Relaxed point defects in PbO (I4/mmm)

Each is one defect in a periodic cell, named by the atoms that it adds and removes. Nearby atoms may have rearranged, and its site needn't be the most stable one. Unless it was free, the lattice is the bulk crystal's, which may come from another functional.

One O vacancy (O35Pb36, charge +2), loosely relaxed in r2SCAN+rVV10:
71
Lattice="11.8729 0 0 0 11.8729 0 5.9365 5.9365 11.8463" pbc="T T T"
Pb 11.864 4.041 2.07
Pb 11.868 7.912 2.059
Pb 11.864 11.796 2.059
Pb 3.918 3.885 2.203
Pb 7.945 3.884 2.202
Pb 3.91 7.916 2.186
Pb 7.944 7.916 2.185
Pb 3.909 11.948 2.203
Pb 7.945 11.944 2.199
O 11.864 5.922 3.193
O 11.869 9.909 3.178
O 5.933 3.909 3.335
O 5.931 11.921 3.327
O 1.76 3.745 3.399
O 10.105 3.746 3.406
O 3.866 5.85 3.37
O 7.994 5.851 3.37
O 1.92 7.916 3.392
O 5.928 7.919 3.369
O 9.941 7.919 3.385
O 3.857 9.983 3.371
O 7.998 9.979 3.372
O 1.75 12.096 3.398
O 10.107 12.085 3.4
O 7.922 1.975 3.549
O 3.936 1.978 3.553
Pb 5.93 5.899 4.554
Pb 9.952 5.924 4.558
Pb 13.78 5.92 4.554
Pb 5.927 9.935 4.551
Pb 9.957 9.913 4.558
Pb 13.773 9.915 4.557
Pb 5.929 13.849 4.673
Pb 9.773 13.85 4.742
Pb 13.961 13.853 4.748
Pb 3.966 7.916 7.243
Pb 7.929 7.92 7.247
Pb 3.958 3.967 7.276
Pb 7.934 3.966 7.281
Pb 11.88 3.964 7.306
Pb 11.879 7.915 7.284
Pb 3.949 11.866 7.272
Pb 7.94 11.862 7.281
Pb 11.883 11.867 7.301
O 7.92 5.944 8.442
O 15.845 5.944 8.444
O 5.946 7.92 8.435
O 13.873 7.915 8.446
O 15.838 9.89 8.44
O 5.942 11.872 8.425
O 7.93 13.849 8.449
O 15.832 13.853 8.446
O 5.946 15.834 8.438
O 11.88 5.951 8.488
O 9.891 7.919 8.454
O 7.923 9.89 8.451
O 11.883 9.878 8.486
O 9.903 11.868 8.488
O 13.864 11.869 8.488
O 11.88 13.853 8.493
O 9.895 15.839 8.484
O 13.867 15.842 8.479
Pb 5.947 5.945 9.648
Pb 5.943 9.894 9.645
Pb 5.946 13.849 9.646
Pb 9.892 5.95 9.678
Pb 13.873 5.952 9.678
Pb 9.897 9.883 9.685
Pb 13.871 9.88 9.68
Pb 9.897 13.854 9.692
Pb 13.869 13.857 9.687

One O vacancy (O35Pb36, charge +1, atomic moments summing to 0.4 μB), relaxed in r2SCAN+rVV10:
71
Lattice="11.8729 0 0 0 11.8729 0 5.9365 5.9365 11.8463" pbc="T T T"
Pb 11.865 7.909 2.046
Pb 11.862 3.916 2.141
Pb 11.867 11.906 2.132
Pb 3.95 3.905 2.226
Pb 7.904 3.906 2.22
Pb 3.934 7.912 2.163
Pb 7.916 7.916 2.164
Pb 3.942 11.928 2.22
Pb 7.907 11.921 2.219
O 11.863 5.899 3.208
O 11.867 9.925 3.198
O 1.926 7.913 3.334
O 9.931 7.916 3.329
O 1.887 3.866 3.399
O 5.931 3.93 3.416
O 9.966 3.863 3.4
O 3.907 5.9 3.38
O 7.947 5.903 3.373
O 5.925 7.918 3.368
O 3.899 9.929 3.371
O 7.95 9.928 3.378
O 5.926 11.901 3.404
O 1.88 11.971 3.402
O 9.977 11.969 3.395
O 3.936 1.978 3.536
O 7.92 1.974 3.529
Pb 9.937 5.946 4.536
Pb 13.787 5.945 4.541
Pb 9.945 9.885 4.537
Pb 13.785 9.884 4.54
Pb 5.929 5.937 4.584
Pb 5.922 9.899 4.577
Pb 5.929 13.849 4.688
Pb 9.868 13.85 4.663
Pb 13.859 13.854 4.665
Pb 3.967 7.918 7.247
Pb 3.954 3.958 7.263
Pb 7.941 3.966 7.262
Pb 11.881 3.98 7.292
Pb 7.928 7.92 7.259
Pb 11.884 7.919 7.29
Pb 3.943 11.877 7.257
Pb 7.952 11.868 7.258
Pb 11.886 11.852 7.295
O 15.846 5.936 8.441
O 15.841 9.901 8.439
O 5.946 11.878 8.407
O 7.941 13.85 8.442
O 5.949 15.827 8.432
O 7.92 5.942 8.454
O 11.884 5.953 8.5
O 5.943 7.923 8.453
O 9.892 7.92 8.467
O 13.88 7.917 8.461
O 7.923 9.898 8.455
O 11.888 9.88 8.508
O 9.908 11.866 8.484
O 13.862 11.871 8.489
O 11.882 13.855 8.464
O 15.831 13.853 8.456
O 9.901 15.845 8.478
O 13.864 15.842 8.475
Pb 5.943 9.911 9.646
Pb 5.953 13.847 9.639
Pb 5.944 5.935 9.652
Pb 9.893 5.949 9.682
Pb 13.88 5.947 9.679
Pb 9.894 9.888 9.689
Pb 13.882 9.886 9.687
Pb 9.907 13.856 9.677
Pb 13.86 13.859 9.68

One Pb vacancy (O36Pb35, charge -2), loosely relaxed in r2SCAN+rVV10:
71
Lattice="11.8729 0 0 0 11.8729 0 5.9365 5.9365 11.8463" pbc="T T T"
Pb 11.866 3.916 2.216
Pb 3.992 3.994 2.164
Pb 7.878 3.991 2.166
Pb 3.984 7.885 2.164
Pb 7.879 7.885 2.162
Pb 11.872 7.948 2.209
Pb 3.907 11.875 2.22
Pb 7.943 11.877 2.209
O 7.859 2.049 3.336
O 4.002 2.054 3.336
O 2.048 4.011 3.329
O 9.817 4.007 3.342
O 2.046 7.864 3.333
O 9.822 7.869 3.328
O 3.997 9.823 3.337
O 7.863 9.826 3.328
O 5.936 4.003 3.42
O 4 5.937 3.413
O 7.868 5.94 3.413
O 11.867 5.934 3.412
O 5.932 7.876 3.411
O 5.929 11.876 3.409
O 11.871 2.2 3.577
O 11.87 9.678 3.555
O 2.197 11.88 3.587
O 9.674 11.875 3.555
Pb 5.933 5.942 4.623
Pb 9.87 5.942 4.557
Pb 13.866 5.937 4.552
Pb 5.934 9.879 4.551
Pb 9.906 9.913 4.562
Pb 13.828 9.906 4.567
Pb 9.902 13.833 4.569
Pb 13.838 13.849 4.576
Pb 5.931 13.87 4.558
Pb 3.968 3.96 7.249
Pb 7.912 3.962 7.25
Pb 11.879 3.959 7.225
Pb 3.967 7.913 7.247
Pb 7.919 7.911 7.249
Pb 11.875 7.908 7.224
Pb 3.967 11.869 7.227
Pb 7.916 11.868 7.222
Pb 11.88 11.874 7.207
O 11.876 9.897 8.425
O 9.903 11.875 8.427
O 13.852 11.872 8.433
O 7.913 13.848 8.449
O 11.876 13.847 8.433
O 9.897 15.831 8.449
O 7.914 5.936 8.483
O 11.876 5.932 8.453
O 15.84 5.938 8.476
O 5.943 7.913 8.477
O 9.901 7.913 8.459
O 13.854 7.913 8.45
O 7.92 9.893 8.457
O 15.833 9.891 8.459
O 5.942 11.868 8.454
O 15.837 13.848 8.454
O 5.94 15.837 8.486
O 13.859 15.833 8.453
Pb 9.907 9.901 9.638
Pb 13.847 9.895 9.639
Pb 9.9 13.847 9.635
Pb 13.852 13.846 9.636
Pb 5.938 5.94 9.69
Pb 9.906 5.932 9.66
Pb 13.85 5.936 9.656
Pb 5.942 9.898 9.662
Pb 5.942 13.841 9.658

One Pb vacancy (O36Pb35, charge -1, atomic moments summing to 0.9 μB), loosely relaxed in r2SCAN+rVV10:
71
Lattice="11.8729 0 0 0 11.8729 0 5.9365 5.9365 11.8463" pbc="T T T"
Pb 11.866 3.908 2.221
Pb 3.991 3.997 2.17
Pb 7.877 3.991 2.173
Pb 3.984 7.882 2.165
Pb 7.881 7.884 2.164
Pb 11.872 7.962 2.215
Pb 3.897 11.875 2.219
Pb 7.953 11.879 2.209
O 3.997 2.048 3.334
O 7.865 2.043 3.341
O 2.042 4.005 3.333
O 9.822 3.999 3.346
O 2.04 7.871 3.336
O 9.826 7.875 3.332
O 3.994 9.827 3.335
O 7.869 9.833 3.326
O 5.935 3.998 3.428
O 3.995 5.939 3.42
O 7.875 5.94 3.418
O 11.866 5.936 3.391
O 5.934 7.881 3.411
O 5.928 11.874 3.384
O 11.871 2.194 3.583
O 11.872 9.686 3.567
O 2.189 11.877 3.587
O 9.681 11.876 3.558
Pb 5.934 9.884 4.547
Pb 5.934 5.944 4.628
Pb 9.877 5.941 4.555
Pb 13.86 5.936 4.551
Pb 9.904 9.913 4.558
Pb 13.835 9.905 4.566
Pb 9.903 13.833 4.57
Pb 13.839 13.845 4.574
Pb 5.928 13.861 4.555
Pb 3.966 3.961 7.249
Pb 7.911 3.961 7.25
Pb 11.88 3.959 7.226
Pb 11.875 7.912 7.232
Pb 3.965 11.867 7.231
Pb 7.916 11.869 7.226
Pb 11.879 11.873 7.21
Pb 3.963 7.916 7.252
Pb 7.918 7.913 7.251
O 11.877 5.934 8.448
O 11.876 9.9 8.427
O 9.903 11.873 8.425
O 13.851 11.869 8.43
O 7.913 13.848 8.446
O 11.878 13.847 8.427
O 15.838 13.847 8.448
O 9.897 15.831 8.443
O 7.915 5.937 8.476
O 15.836 5.94 8.47
O 5.941 7.915 8.471
O 9.9 7.912 8.456
O 13.852 7.915 8.452
O 7.922 9.894 8.455
O 15.833 9.892 8.461
O 5.94 11.867 8.451
O 5.937 15.834 8.479
O 13.858 15.831 8.45
Pb 9.906 9.9 9.641
Pb 13.847 9.896 9.643
Pb 9.902 13.847 9.636
Pb 13.852 13.844 9.636
Pb 5.938 5.939 9.686
Pb 9.906 5.93 9.658
Pb 13.85 5.936 9.656
Pb 5.943 9.897 9.662
Pb 5.941 13.841 9.66

One interstitial O atom (O37Pb36, charge -2), loosely relaxed in r2SCAN+rVV10:
73
Lattice="11.8729 0 0 0 11.8729 0 5.9365 5.9365 11.8463" pbc="T T T"
O 9.909 9.915 1.594
Pb 7.859 3.962 2.118
Pb 11.917 3.963 2.113
Pb 3.959 7.868 2.112
Pb 11.612 8.174 2.108
Pb 8.158 11.631 2.118
Pb 11.651 11.662 2.136
Pb 3.952 11.922 2.119
Pb 3.959 3.968 2.188
Pb 8.1 8.117 2.155
O 9.885 3.963 3.189
O 3.957 9.892 3.196
O 7.937 2.022 3.335
O 7.931 5.905 3.346
O 11.838 5.895 3.337
O 2.022 7.946 3.33
O 5.891 11.851 3.336
O 3.958 2.002 3.372
O 11.846 2.032 3.354
O 1.997 3.968 3.372
O 5.919 3.964 3.386
O 3.959 5.927 3.386
O 5.898 7.946 3.358
O 2.024 11.851 3.357
O 9.883 7.882 3.58
O 7.873 9.895 3.587
O 11.912 9.899 3.583
O 9.896 11.92 3.587
Pb 9.895 5.838 4.533
Pb 5.98 5.985 4.529
Pb 13.789 5.999 4.508
Pb 5.83 9.91 4.541
Pb 13.952 9.889 4.54
Pb 5.989 13.8 4.512
Pb 13.805 13.813 4.518
Pb 9.884 13.962 4.535
Pb 9.893 9.9 4.705
Pb 11.903 3.957 7.249
Pb 3.964 7.887 7.247
Pb 3.958 11.896 7.25
Pb 11.885 11.876 7.249
Pb 3.961 3.957 7.27
Pb 7.895 3.954 7.251
Pb 7.912 7.909 7.256
Pb 11.881 7.907 7.252
Pb 7.917 11.876 7.251
O 15.83 9.89 8.427
O 9.899 15.829 8.429
O 7.912 5.933 8.468
O 11.88 5.935 8.469
O 15.835 5.926 8.505
O 5.939 7.91 8.473
O 9.896 7.912 8.472
O 13.858 7.906 8.463
O 7.914 9.895 8.472
O 11.881 9.891 8.467
O 5.939 11.879 8.46
O 9.903 11.876 8.466
O 13.854 11.876 8.472
O 7.915 13.847 8.467
O 11.883 13.851 8.464
O 15.831 13.858 8.501
O 5.933 15.827 8.502
O 13.863 15.834 8.502
Pb 5.94 5.932 9.697
Pb 9.896 5.92 9.657
Pb 13.856 5.937 9.697
Pb 5.925 9.897 9.655
Pb 9.9 9.895 9.664
Pb 13.868 9.889 9.657
Pb 5.94 13.848 9.693
Pb 9.901 13.863 9.656
Pb 13.854 13.853 9.692

One interstitial O atom (O37Pb36, charge -1, atomic moments summing to 0.8 μB), loosely relaxed in r2SCAN+rVV10:
73
Lattice="11.8729 0 0 0 11.8729 0 5.9365 5.9365 11.8463" pbc="T T T"
O 9.901 9.906 1.381
Pb 7.969 7.995 2.135
Pb 11.803 7.986 2.122
Pb 8.015 11.774 2.145
Pb 11.773 11.791 2.141
Pb 3.956 3.953 2.165
Pb 7.898 3.958 2.16
Pb 11.876 3.958 2.163
Pb 3.953 7.91 2.169
Pb 3.952 11.892 2.162
O 9.884 3.977 3.329
O 3.946 9.905 3.326
O 3.955 1.989 3.373
O 7.928 2.001 3.379
O 11.849 2.011 3.394
O 1.989 3.957 3.363
O 5.926 3.955 3.37
O 3.955 5.919 3.365
O 7.905 5.93 3.378
O 11.867 5.919 3.384
O 2.001 7.923 3.391
O 5.903 7.93 3.398
O 9.893 7.904 3.405
O 11.882 9.882 3.432
O 1.985 11.875 3.379
O 5.919 11.867 3.371
O 7.897 9.885 3.463
O 9.896 11.884 3.485
Pb 5.936 5.946 4.563
Pb 9.885 5.917 4.567
Pb 13.841 5.944 4.561
Pb 5.893 9.909 4.577
Pb 9.895 9.875 4.605
Pb 13.876 9.907 4.573
Pb 5.952 13.834 4.555
Pb 13.832 13.844 4.56
Pb 9.883 13.896 4.586
Pb 7.913 7.911 7.246
Pb 11.886 7.91 7.246
Pb 7.918 11.88 7.248
Pb 11.882 11.88 7.245
Pb 3.963 3.957 7.275
Pb 7.903 3.96 7.256
Pb 11.896 3.961 7.256
Pb 3.964 7.9 7.255
Pb 3.963 11.892 7.254
O 15.835 9.896 8.435
O 9.9 15.835 8.436
O 7.912 5.939 8.461
O 11.881 5.94 8.463
O 15.836 5.934 8.489
O 5.943 7.914 8.464
O 9.898 7.915 8.451
O 13.858 7.914 8.46
O 7.915 9.896 8.455
O 11.881 9.893 8.453
O 5.943 11.882 8.457
O 9.901 11.88 8.458
O 13.854 11.88 8.457
O 7.916 13.852 8.46
O 11.881 13.852 8.458
O 15.833 13.856 8.488
O 5.939 15.833 8.488
O 13.86 15.834 8.49
Pb 5.941 5.938 9.688
Pb 9.898 5.933 9.654
Pb 13.857 5.939 9.685
Pb 5.935 9.898 9.657
Pb 9.9 9.893 9.652
Pb 13.865 9.898 9.654
Pb 5.942 13.853 9.685
Pb 9.9 13.863 9.656
Pb 13.856 13.852 9.684

One interstitial Pb atom (O36Pb37, charge +2), loosely relaxed in r2SCAN+rVV10:
73
Lattice="11.8729 0 0 0 11.8729 0 5.9365 5.9365 11.8463" pbc="T T T"
Pb 9.877 9.892 1.388
Pb 7.641 7.66 2.063
Pb 12.115 7.671 2.06
Pb 7.655 12.135 2.056
Pb 12.111 12.128 2.061
Pb 3.942 3.966 2.18
Pb 3.945 11.852 2.246
Pb 7.933 3.963 2.255
Pb 11.833 3.965 2.254
Pb 3.952 7.945 2.254
O 9.875 8.014 2.931
O 7.989 9.897 2.924
O 11.767 9.895 2.94
O 9.883 11.784 2.932
O 3.943 1.978 3.399
O 1.958 3.966 3.408
O 5.931 3.961 3.4
O 3.947 5.946 3.412
O 1.976 7.918 3.45
O 1.973 11.883 3.448
O 5.923 11.894 3.443
O 7.901 1.988 3.453
O 11.869 1.987 3.451
O 7.897 5.933 3.46
O 11.864 5.943 3.454
O 5.922 7.912 3.468
O 9.887 3.966 3.582
O 3.949 9.901 3.572
Pb 9.879 9.902 4.432
Pb 9.882 6.012 4.597
Pb 5.997 9.909 4.584
Pb 13.773 9.902 4.591
Pb 9.883 13.787 4.588
Pb 5.887 5.895 4.669
Pb 13.878 5.905 4.662
Pb 5.882 13.897 4.659
Pb 13.88 13.895 4.66
Pb 3.962 3.96 7.229
Pb 7.966 3.948 7.286
Pb 11.857 3.952 7.285
Pb 3.982 7.947 7.291
Pb 7.926 7.914 7.3
Pb 11.874 7.925 7.296
Pb 3.974 11.833 7.288
Pb 7.924 11.875 7.3
Pb 11.883 11.863 7.293
O 15.841 5.939 8.417
O 15.836 13.847 8.402
O 5.949 15.829 8.397
O 13.858 15.835 8.42
O 7.934 5.921 8.477
O 11.879 5.938 8.465
O 5.955 7.911 8.495
O 9.899 7.919 8.486
O 13.866 7.923 8.463
O 7.923 9.896 8.477
O 11.879 9.895 8.488
O 15.852 9.888 8.528
O 5.944 11.875 8.489
O 9.904 11.875 8.474
O 13.872 11.86 8.476
O 11.889 13.843 8.475
O 7.928 13.855 8.49
O 9.915 15.823 8.52
Pb 5.937 5.909 9.646
Pb 13.874 5.93 9.641
Pb 5.927 13.875 9.644
Pb 13.881 13.861 9.643
Pb 9.911 5.944 9.704
Pb 5.964 9.894 9.715
Pb 9.901 9.898 9.695
Pb 13.855 9.887 9.706
Pb 9.914 13.835 9.709

One interstitial Pb atom (O36Pb37, charge +1, atomic moments summing to 0.5 μB), loosely relaxed in r2SCAN+rVV10:
73
Lattice="11.8729 0 0 0 11.8729 0 5.9365 5.9365 11.8463" pbc="T T T"
Pb 10.263 9.523 0.843
Pb 12.281 7.499 1.984
Pb 7.56 7.972 2.087
Pb 11.806 12.214 2.098
Pb 3.961 3.945 2.185
Pb 7.895 3.947 2.182
Pb 3.956 11.887 2.184
Pb 7.919 11.851 2.209
Pb 11.782 3.984 2.29
Pb 3.924 7.982 2.287
O 9.937 7.959 2.606
O 11.836 9.836 2.616
O 7.79 6.067 3.253
O 1.842 11.997 3.257
O 3.969 1.956 3.403
O 7.939 1.954 3.396
O 5.957 3.939 3.4
O 1.973 3.951 3.384
O 3.955 5.92 3.397
O 5.945 11.841 3.402
O 11.768 2.112 3.544
O 9.766 4.066 3.532
O 11.872 5.917 3.536
O 1.992 7.897 3.541
O 5.791 8.003 3.545
O 7.925 9.812 3.452
O 3.835 10.005 3.52
O 9.959 11.844 3.451
Pb 10.033 9.739 4.297
Pb 9.776 6.109 4.444
Pb 13.666 9.999 4.441
Pb 5.908 5.923 4.614
Pb 5.943 13.837 4.606
Pb 13.853 13.879 4.611
Pb 13.907 5.863 4.701
Pb 5.906 9.967 4.704
Pb 9.808 13.865 4.704
Pb 4 3.937 7.281
Pb 7.948 3.99 7.288
Pb 11.859 3.968 7.319
Pb 3.962 7.933 7.31
Pb 7.907 7.938 7.314
Pb 11.922 7.88 7.301
Pb 7.98 11.816 7.277
Pb 3.943 11.862 7.278
Pb 11.872 11.898 7.304
O 11.908 9.883 8.443
O 5.962 11.836 8.4
O 7.966 13.832 8.397
O 11.898 5.917 8.54
O 15.86 5.919 8.462
O 7.909 5.97 8.508
O 5.919 7.94 8.532
O 9.925 7.906 8.454
O 13.886 7.897 8.537
O 15.813 9.917 8.509
O 9.927 11.856 8.533
O 13.841 11.903 8.501
O 15.863 13.832 8.476
O 11.862 13.88 8.531
O 5.979 15.818 8.48
O 13.88 15.819 8.451
O 9.881 15.859 8.53
O 7.945 9.88 8.553
Pb 5.999 13.808 9.635
Pb 5.94 5.925 9.691
Pb 13.893 5.907 9.702
Pb 9.9 5.963 9.719
Pb 5.935 9.926 9.714
Pb 9.952 9.864 9.707
Pb 13.844 9.905 9.707
Pb 9.877 13.856 9.715
Pb 13.881 13.868 9.686

O in place of one Pb atom (O37Pb35, charge -2), loosely relaxed in r2SCAN+rVV10:
72
Lattice="11.8729 0 0 0 11.8729 0 5.9365 5.9365 11.8463" pbc="T T T"
Pb 11.803 7.52 1.916
Pb 4.032 4.1 2.138
Pb 7.951 7.936 2.056
Pb 7.833 11.894 2.137
Pb 7.767 3.915 2.154
Pb 3.852 7.939 2.151
Pb 11.851 3.692 2.259
O 11.516 9.751 2.446
Pb 3.685 11.808 2.425
O 12.708 10.565 2.713
O 3.991 2.124 3.215
O 2.094 4.085 3.237
O 1.746 7.756 3.203
O 9.932 7.778 3.212
O 5.981 7.985 3.216
O 7.656 1.97 3.332
O 9.697 3.841 3.309
O 7.864 5.964 3.253
O 7.995 9.855 3.323
O 9.69 12.038 3.332
O 11.761 5.678 3.387
O 3.981 6.088 3.441
O 5.808 11.735 3.373
O 5.895 4.074 3.52
O 3.83 9.637 3.573
O 11.962 2.249 3.886
Pb 10.079 10.019 4.205
O 2.607 11.956 4.321
Pb 9.808 5.865 4.482
Pb 13.777 5.938 4.516
Pb 5.956 9.828 4.548
Pb 5.809 13.829 4.544
Pb 5.967 6.083 4.555
Pb 13.684 9.848 4.553
Pb 9.824 13.811 4.604
Pb 13.995 14.088 4.769
Pb 3.997 11.847 7.229
Pb 11.898 11.97 7.2
Pb 7.885 4.008 7.283
Pb 11.873 4.015 7.258
Pb 4.032 4.091 7.274
Pb 11.829 7.905 7.261
Pb 3.952 7.968 7.286
Pb 8.003 7.984 7.287
Pb 7.907 11.903 7.27
O 11.856 9.966 8.347
O 6.006 7.996 8.422
O 13.875 11.918 8.418
O 9.921 11.975 8.418
O 15.882 13.903 8.356
O 13.92 15.921 8.442
O 11.848 5.926 8.54
O 7.951 6 8.476
O 13.785 7.942 8.466
O 7.993 9.951 8.523
O 5.963 11.855 8.532
O 7.873 13.881 8.479
O 11.919 13.935 8.488
O 9.86 15.85 8.462
O 15.866 6.066 8.559
O 9.933 7.951 8.598
O 15.816 9.871 8.563
O 5.952 15.936 8.576
Pb 13.797 9.943 9.636
Pb 13.927 13.911 9.613
Pb 9.887 5.94 9.729
Pb 13.852 5.986 9.702
Pb 5.99 6.056 9.72
Pb 5.972 9.908 9.713
Pb 9.966 9.998 9.673
Pb 5.915 13.884 9.674
Pb 9.897 13.896 9.659

O in place of one Pb atom (O37Pb35, charge -4), loosely relaxed in r2SCAN+rVV10:
72
Lattice="11.8729 0 0 0 11.8729 0 5.9365 5.9365 11.8463" pbc="T T T"
Pb 3.816 11.904 2.146
Pb 3.935 4.029 2.183
Pb 7.883 4.01 2.191
Pb 11.797 3.951 2.236
Pb 3.952 7.855 2.164
Pb 7.827 7.909 2.196
Pb 7.887 11.88 2.171
Pb 11.836 8.028 2.25
O 3.971 9.834 3.236
O 7.84 2.039 3.309
O 3.94 2.113 3.344
O 1.964 4.054 3.326
O 2.031 7.863 3.34
O 7.769 9.863 3.332
O 5.931 4.02 3.399
O 9.782 4.019 3.427
O 7.857 5.962 3.444
O 11.795 5.991 3.418
O 9.757 7.943 3.368
O 5.869 11.917 3.369
O 3.962 5.921 3.489
O 5.887 7.869 3.454
O 9.663 11.858 3.471
O 11.833 2.195 3.555
O 2.178 11.889 3.597
O 11.863 9.663 3.695
Pb 5.85 9.93 4.545
Pb 5.893 13.876 4.545
Pb 9.843 5.993 4.609
Pb 13.802 5.954 4.595
Pb 13.863 9.92 4.615
Pb 9.845 9.96 4.609
Pb 9.875 13.791 4.576
Pb 13.792 13.858 4.599
Pb 5.91 5.936 4.666
Pb 11.831 3.915 7.253
Pb 3.966 3.957 7.331
Pb 3.981 7.905 7.335
Pb 7.88 7.954 7.317
Pb 11.843 7.98 7.267
Pb 4.003 11.941 7.332
Pb 7.865 11.867 7.312
Pb 11.833 11.898 7.316
Pb 7.91 4.019 7.353
O 12.059 5.937 8.165
O 15.608 5.911 8.361
O 9.889 8.052 8.443
O 7.932 6.021 8.477
O 5.92 7.972 8.539
O 13.835 8.048 8.538
O 15.829 9.97 8.514
O 9.831 11.865 8.486
O 13.867 11.937 8.458
O 7.899 13.86 8.487
O 13.798 15.688 8.468
O 9.904 15.816 8.548
O 7.865 9.93 8.568
O 11.884 10.004 8.567
O 5.944 11.902 8.579
O 11.807 13.793 8.575
O 15.867 13.871 8.627
O 5.946 15.848 8.576
Pb 13.764 5.937 9.589
Pb 5.904 9.872 9.747
Pb 9.877 9.891 9.711
Pb 13.865 9.96 9.713
Pb 13.825 13.842 9.732
Pb 9.825 13.86 9.744
Pb 5.991 13.897 9.787
Pb 6.211 5.769 10.042
Pb 9.703 5.785 9.958
O 7.994 16.759 10.994

O in place of one Pb atom (O37Pb35, charge -1, atomic moments summing to 0.8 μB), loosely relaxed in r2SCAN+rVV10:
72
Lattice="11.8729 0 0 0 11.8729 0 5.9365 5.9365 11.8463" pbc="T T T"
Pb 11.768 7.451 1.898
Pb 7.785 3.974 2.133
Pb 4.052 4.108 2.135
Pb 3.809 7.936 2.131
Pb 7.992 7.965 2.099
O 11.509 10.033 2.135
Pb 7.817 11.803 2.19
Pb 11.845 3.584 2.25
O 12.704 10.572 2.377
Pb 3.846 11.847 2.358
O 5.938 7.978 3.119
O 7.632 1.962 3.203
O 4.11 2.11 3.187
O 2.093 4.004 3.233
O 11.757 5.623 3.247
O 1.634 7.825 3.203
O 9.691 3.818 3.319
O 7.951 6.043 3.306
O 10.071 7.864 3.283
O 9.681 11.965 3.379
O 5.933 4.151 3.515
O 3.907 6.107 3.454
O 7.996 9.764 3.504
O 5.843 11.682 3.478
O 3.784 9.629 3.565
O 11.915 2.221 3.962
O 2.487 11.988 4.069
Pb 10.052 9.971 4.312
Pb 9.868 5.841 4.502
Pb 13.738 5.917 4.485
Pb 5.953 6.139 4.549
Pb 13.666 9.912 4.486
Pb 5.88 13.874 4.545
Pb 5.897 9.751 4.595
Pb 9.786 13.802 4.619
Pb 14.002 14.054 4.731
Pb 11.917 11.998 7.241
Pb 7.882 4.031 7.29
Pb 11.873 3.981 7.293
Pb 4.04 4.091 7.302
Pb 11.852 7.912 7.303
Pb 3.918 7.955 7.314
Pb 8.015 7.982 7.318
Pb 3.993 11.861 7.264
Pb 7.891 11.875 7.261
O 5.983 7.993 8.41
O 11.885 9.998 8.371
O 9.908 11.97 8.397
O 7.853 13.867 8.426
O 15.91 13.907 8.376
O 13.926 15.896 8.449
O 11.853 5.901 8.53
O 7.963 6.024 8.515
O 13.774 7.932 8.542
O 5.936 11.839 8.518
O 13.894 11.948 8.472
O 9.842 15.836 8.477
O 15.853 6.056 8.588
O 9.97 7.965 8.628
O 7.986 9.939 8.555
O 15.792 9.88 8.557
O 11.91 13.925 8.568
O 5.97 15.952 8.6
Pb 9.907 5.934 9.747
Pb 13.843 5.953 9.732
Pb 5.983 6.067 9.748
Pb 5.953 9.897 9.712
Pb 9.976 10.014 9.691
Pb 13.804 9.958 9.684
Pb 5.934 13.883 9.675
Pb 9.86 13.881 9.666
Pb 13.947 13.921 9.656

O in place of one Pb atom (O37Pb35, charge -3, atomic moments summing to 0.8 μB), loosely relaxed in r2SCAN+rVV10:
72
Lattice="11.8729 0 0 0 11.8729 0 5.9365 5.9365 11.8463" pbc="T T T"
Pb 3.934 4.037 2.203
Pb 7.87 3.978 2.21
Pb 3.965 7.847 2.191
Pb 7.839 7.91 2.203
Pb 3.806 11.89 2.176
Pb 7.897 11.885 2.216
Pb 11.817 3.929 2.266
Pb 11.82 7.995 2.275
O 3.93 2.097 3.331
O 2.017 7.846 3.343
O 3.961 9.807 3.292
O 7.83 2.034 3.371
O 5.915 4.008 3.424
O 9.785 3.993 3.423
O 1.984 4.061 3.371
O 7.853 5.943 3.422
O 9.757 7.92 3.396
O 7.797 9.86 3.358
O 5.872 11.9 3.39
O 3.97 5.938 3.518
O 11.795 5.969 3.45
O 5.909 7.871 3.462
O 9.672 11.866 3.518
O 11.854 2.2 3.612
O 11.857 9.649 3.7
O 2.191 11.871 3.665
Pb 9.824 5.962 4.607
Pb 13.807 5.961 4.614
Pb 5.86 9.921 4.556
Pb 9.851 9.949 4.615
Pb 13.855 9.885 4.622
Pb 9.881 13.797 4.594
Pb 5.866 13.86 4.558
Pb 13.818 13.862 4.615
Pb 5.929 5.933 4.669
Pb 7.878 3.897 7.262
Pb 3.972 3.976 7.323
Pb 11.843 3.952 7.266
Pb 3.987 7.885 7.323
Pb 11.835 7.923 7.279
Pb 7.87 7.974 7.278
Pb 3.944 11.876 7.304
Pb 7.879 11.871 7.293
Pb 11.87 11.86 7.266
O 7.906 5.932 8.312
O 11.88 5.937 8.421
O 15.739 5.928 8.456
O 13.83 7.95 8.477
O 9.839 7.962 8.509
O 11.856 9.903 8.503
O 15.82 9.89 8.527
O 5.898 11.878 8.515
O 9.897 11.869 8.458
O 13.834 11.867 8.505
O 7.899 13.799 8.541
O 11.857 13.832 8.471
O 15.808 13.854 8.539
O 5.962 15.792 8.546
O 9.852 15.784 8.485
O 13.816 15.797 8.485
O 5.965 7.945 8.573
O 7.89 9.95 8.552
Pb 9.755 5.921 9.696
Pb 13.829 5.938 9.659
Pb 5.916 9.908 9.746
Pb 9.881 9.912 9.708
Pb 13.836 9.883 9.695
Pb 5.923 13.844 9.737
Pb 9.888 13.836 9.692
Pb 13.819 13.855 9.692
Pb 6.134 5.917 9.854
O 8.059 5.826 11.093
